Relaxed structures: P63/mmc AuSn(10-10) on R-3m LiPb(10-11)

4 cells of AuSn(10-10) on 8 of LiPb(10-11), with [1-21-3] along [1-10-1]; the film is strained by +2.8% and −0.4% in the plane and −1.6% along its normal. The learned potential PET-MAD placed the film on the substrate, for up to three pairs of terminations. DFT then relaxed up to 6 Å on each side of the interface, with the rest of the substrate held and the rest of the film rigid, and the same atoms of each slab alone.

The interface (32 Au, 32 Li, 32 Pb and 32 Sn atoms), relaxed in r2SCAN+rVV10:
128
Lattice="-7.0423 0 0 3.4831 -14.0846 0 0 0 40.32" pbc="T T F"
Pb -1.779 -12.304 6.871
Pb 1.742 -12.304 6.871
Pb -1.77 -8.783 6.871
Pb 1.751 -8.783 6.871
Pb -5.282 -5.262 6.871
Pb -1.761 -5.262 6.871
Pb -5.272 -1.74 6.871
Pb -1.751 -1.74 6.871
Li -3.54 -14.063 8.615
Li -0.018 -14.063 8.615
Li -3.53 -10.541 8.615
Li -0.009 -10.541 8.615
Li -3.521 -7.02 8.615
Li 0.001 -7.02 8.615
Li -3.511 -3.499 8.615
Li 0.01 -3.499 8.615
Pb -1.775 -12.303 10.222
Pb 1.746 -12.303 10.222
Pb -1.765 -8.782 10.222
Pb 1.756 -8.782 10.222
Pb -5.277 -5.261 10.222
Pb -1.756 -5.261 10.222
Pb -5.267 -1.74 10.222
Pb -1.746 -1.74 10.222
Li -3.54 -14.066 11.968
Li -0.019 -14.066 11.968
Li -3.531 -10.544 11.968
Li -0.009 -10.544 11.968
Li -3.521 -7.023 11.968
Li 0 -7.023 11.968
Li -3.512 -3.502 11.968
Li 0.009 -3.502 11.968
Pb -1.78 -12.31 13.729
Pb 1.742 -12.31 13.729
Pb -1.77 -8.789 13.729
Pb 1.751 -8.789 13.729
Pb -5.282 -5.268 13.729
Pb -1.761 -5.268 13.729
Pb -5.272 -1.746 13.729
Pb -1.751 -1.746 13.729
Li 0.01 -14.074 15.509
Li -3.558 -10.607 15.491
Li -0.044 -10.526 15.494
Li -3.557 -6.962 15.508
Li -3.499 -3.574 15.515
Li -7.016 -0.022 15.546
Li -0.016 -7.025 15.571
Li 0.043 -3.504 15.59
Pb -1.778 -12.297 17.239
Pb 1.739 -12.331 17.241
Pb -1.962 -8.844 17.232
Pb 1.77 -8.826 17.217
Pb -1.716 -5.304 17.338
Pb -5.111 -1.757 17.258
Pb -1.793 -1.771 17.328
Pb -5.251 -5.253 17.419
Li -0.168 -7.454 18.769
Li 0.035 -13.905 18.875
Li -3.678 -10.728 18.903
Li 0.148 -3.04 18.961
Li -2.825 -14.067 19.506
Li 0.068 -10.555 19.503
Li -4.333 -7.059 19.751
Li -2.364 -4.128 19.854
Au -1.614 -1.374 20.263
Sn -2.243 -8.952 20.444
Sn -4.312 -2.063 20.386
Sn 0.284 -5.413 20.482
Sn 1.998 -12.648 20.578
Au -2.419 -11.682 21.196
Au 0.226 -8.122 21.394
Au 2.307 -9.972 21.486
Au -0.43 -13.634 21.579
Au -2.152 -6.387 21.591
Au -4.353 -4.599 21.627
Au 0.328 -2.804 21.672
Sn -0.144 -10.832 22.628
Sn -6.47 -0.199 22.594
Sn -4.547 -7.264 22.747
Sn -1.96 -3.742 22.776
Sn -3.65 -10.765 23.954
Sn -0.953 -7.283 23.989
Sn -2.775 -0.167 23.981
Sn -5.477 -3.686 24.085
Au 3.15 -13.386 25.117
Au -1.225 -9.9 25.137
Au 0.955 -11.643 25.21
Au -3.425 -8.164 25.185
Au 1.438 -6.352 25.211
Au -0.844 -4.679 25.209
Au -2.979 -2.772 25.163
Au -5.201 -1.045 25.218
Sn -1.464 -12.539 26.371
Sn 1.186 -9.018 26.371
Sn -3.206 -5.497 26.371
Sn -0.555 -1.976 26.371
Sn 2.057 -12.54 27.668
Sn -2.335 -9.019 27.668
Sn 0.315 -5.498 27.668
Sn -4.077 -1.977 27.668
Au -0.365 -13.421 28.865
Au -2.558 -11.66 28.866
Au 2.286 -9.899 28.865
Au 0.092 -8.139 28.866
Au -2.106 -6.378 28.865
Au -4.3 -4.618 28.866
Au 0.544 -2.857 28.865
Au -1.65 -1.097 28.866
Sn -0.139 -10.777 29.966
Sn -4.531 -7.256 29.966
Sn -1.88 -3.735 29.966
Sn -6.272 -0.214 29.966
Sn -3.653 -10.768 31.407
Sn -1.002 -7.247 31.407
Sn -5.394 -3.725 31.407
Sn -2.744 -0.204 31.407
Au 3.17 -13.391 32.453
Au 0.965 -11.667 32.451
Au -1.222 -9.87 32.453
Au -3.427 -8.146 32.451
Au 1.428 -6.349 32.453
Au -0.776 -4.624 32.451
Au -2.964 -2.828 32.453
Au -5.168 -1.103 32.451
Sn -1.455 -12.527 33.554
Sn 1.196 -9.006 33.554
Sn -3.196 -5.485 33.554
Sn -0.546 -1.964 33.554

The strained slab of P63/mmc AuSn(10-10) alone (32 Au and 32 Sn atoms), relaxed in r2SCAN+rVV10:
64
Lattice="-7.0423 0 0 3.4831 -14.0846 0 0 0 26.88" pbc="T T F"
Sn 2.033 -12.553 6.857
Sn -2.359 -9.032 6.857
Sn 0.292 -5.511 6.857
Sn -4.1 -1.99 6.857
Au -0.396 -13.44 8.015
Au -2.58 -11.667 8.015
Au 2.255 -9.918 8.015
Au 0.07 -8.146 8.015
Au -2.137 -6.397 8.015
Au -4.322 -4.625 8.015
Au 0.513 -2.876 8.015
Au -1.671 -1.104 8.015
Sn -0.163 -10.793 9.034
Sn -4.555 -7.272 9.034
Sn -1.905 -3.751 9.034
Sn -6.296 -0.23 9.034
Sn -3.686 -10.796 10.445
Sn -1.036 -7.275 10.445
Sn -5.428 -3.754 10.445
Sn -2.778 -0.233 10.445
Au 3.134 -13.449 11.611
Au 0.927 -11.666 11.611
Au -1.258 -9.928 11.611
Au -3.465 -8.145 11.611
Au 1.393 -6.407 11.61
Au -0.814 -4.624 11.611
Au -2.999 -2.886 11.611
Au -5.206 -1.103 11.611
Sn -1.491 -12.558 12.781
Sn 1.159 -9.037 12.781
Sn -3.233 -5.516 12.781
Sn -0.582 -1.995 12.781
Sn 2.03 -12.56 14.078
Sn -2.362 -9.038 14.078
Sn 0.288 -5.517 14.078
Sn -4.104 -1.996 14.078
Au -0.392 -13.44 15.275
Au -2.586 -11.679 15.276
Au 2.259 -9.919 15.275
Au 0.065 -8.158 15.276
Au -2.133 -6.398 15.275
Au -4.327 -4.637 15.276
Au 0.517 -2.877 15.275
Au -1.677 -1.116 15.276
Sn -0.166 -10.796 16.375
Sn -4.558 -7.275 16.375
Sn -1.907 -3.754 16.375
Sn -6.299 -0.233 16.375
Sn -3.68 -10.787 17.817
Sn -1.029 -7.266 17.817
Sn -5.421 -3.745 17.817
Sn -2.771 -0.224 17.817
Au 3.143 -13.411 18.863
Au 0.938 -11.686 18.861
Au -1.249 -9.89 18.863
Au -3.454 -8.165 18.861
Au 1.401 -6.369 18.863
Au -0.803 -4.644 18.861
Au -2.991 -2.847 18.863
Au -5.195 -1.123 18.861
Sn -1.482 -12.546 19.964
Sn 1.169 -9.025 19.964
Sn -3.223 -5.504 19.964
Sn -0.573 -1.983 19.964

The interface (32 Au, 32 Li, 32 Pb and 32 Sn atoms), relaxed in r2SCAN+rVV10:
128
Lattice="-7.0423 0 0 3.4831 -14.0846 0 0 0 40.96" pbc="T T F"
Li -3.532 -14.055 6.818
Li -0.01 -14.055 6.818
Li -3.522 -10.533 6.818
Li -0.001 -10.533 6.818
Li -3.513 -7.012 6.818
Li 0.009 -7.012 6.818
Li -3.503 -3.491 6.818
Li 0.018 -3.491 6.818
Pb -1.767 -12.293 8.298
Pb 1.754 -12.293 8.298
Pb -1.757 -8.772 8.298
Pb 1.764 -8.772 8.298
Pb -5.269 -5.251 8.298
Pb -1.748 -5.251 8.298
Pb -5.26 -1.73 8.298
Pb -1.739 -1.73 8.298
Li -3.529 -14.055 10.041
Li -0.008 -14.055 10.041
Li -3.519 -10.534 10.041
Li 0.002 -10.534 10.041
Li -3.51 -7.013 10.041
Li 0.011 -7.013 10.041
Li -3.5 -3.492 10.041
Li 0.021 -3.492 10.041
Pb -1.77 -12.3 11.768
Pb 1.751 -12.3 11.768
Pb -1.761 -8.779 11.768
Pb 1.761 -8.779 11.768
Pb -5.272 -5.258 11.768
Pb -1.751 -5.258 11.768
Pb -5.263 -1.737 11.768
Pb -1.742 -1.737 11.768
Li -3.54 -14.066 13.528
Li -0.019 -14.066 13.528
Li -3.531 -10.544 13.528
Li -0.009 -10.544 13.528
Li -3.521 -7.023 13.528
Li 0 -7.023 13.528
Li -3.512 -3.502 13.528
Li 0.009 -3.502 13.528
Pb -1.75 -12.338 15.286
Pb 1.752 -12.307 15.305
Pb -1.814 -8.804 15.285
Pb 1.755 -8.797 15.335
Pb -5.273 -5.298 15.296
Pb -1.744 -5.254 15.335
Pb -1.685 -1.761 15.262
Pb -5.251 -1.724 15.287
Li -0.045 -10.495 17.049
Li -0.137 -7.154 17.025
Li -3.431 -6.991 17.025
Li 0.129 -3.514 16.973
Li -3.401 -0.11 17.003
Li -3.533 -14.048 17.098
Li -3.491 -10.701 17.058
Li -3.568 -3.536 17.057
Pb -1.631 -1.977 18.613
Pb -1.535 -12.475 18.697
Pb -5.401 -5.449 18.7
Pb 1.834 -8.852 18.779
Pb 1.713 -12.246 19.116
Pb -1.988 -8.78 19.054
Pb -1.581 -5.24 19.237
Pb -5.148 -1.688 19.246
Sn -2.429 -11.407 21.248
Sn 0.264 -7.932 21.187
Sn -4.134 -4.394 21.162
Sn -1.526 -0.833 21.259
Au 2.13 -12.252 22.112
Au -2.254 -8.75 22.143
Au 0.382 -5.278 22.114
Au -4.02 -1.751 22.134
Au -1.753 -3.512 22.314
Au -2.672 -14.075 22.369
Au -0.036 -10.535 22.448
Au -4.396 -6.979 22.401
Sn -0.237 -13.215 23.373
Sn -4.627 -9.658 23.374
Sn -1.964 -6.156 23.398
Sn 0.658 -2.67 23.374
Sn 3.181 -13.117 24.713
Sn 1.44 -6.075 24.737
Sn -2.926 -2.579 24.701
Sn -1.236 -9.572 24.753
Au 0.783 -14.05 25.902
Au -1.389 -12.266 25.866
Au -3.617 -10.526 25.904
Au 1.255 -8.743 25.877
Au -0.956 -6.986 25.924
Au -3.142 -5.218 25.874
Au -5.351 -3.471 25.907
Au -0.481 -1.696 25.856
Sn 1.005 -11.381 27.08
Sn -3.387 -7.86 27.08
Sn -0.736 -4.339 27.08
Sn -5.128 -0.818 27.08
Sn -2.517 -11.383 28.377
Sn 0.134 -7.861 28.377
Sn -4.258 -4.34 28.377
Sn -1.608 -0.819 28.377
Au -2.74 -14.023 29.574
Au 2.105 -12.263 29.573
Au -0.089 -10.502 29.574
Au -2.287 -8.742 29.573
Au -4.481 -6.981 29.574
Au 0.363 -5.221 29.573
Au -1.831 -3.46 29.574
Au -4.029 -1.7 29.573
Sn -0.32 -13.14 30.674
Sn 2.33 -9.619 30.674
Sn -2.061 -6.098 30.674
Sn 0.589 -2.577 30.674
Sn 3.208 -13.131 32.116
Sn -1.184 -9.61 32.116
Sn 1.467 -6.089 32.116
Sn -2.925 -2.568 32.116
Au 0.784 -14.03 33.16
Au -1.404 -12.234 33.161
Au -3.608 -10.509 33.16
Au 1.247 -8.713 33.161
Au -0.958 -6.988 33.16
Au -3.145 -5.191 33.161
Au -5.35 -3.467 33.16
Au -0.495 -1.67 33.161
Sn 1.014 -11.369 34.263
Sn -3.378 -7.848 34.263
Sn -0.727 -4.327 34.263
Sn -5.119 -0.806 34.263
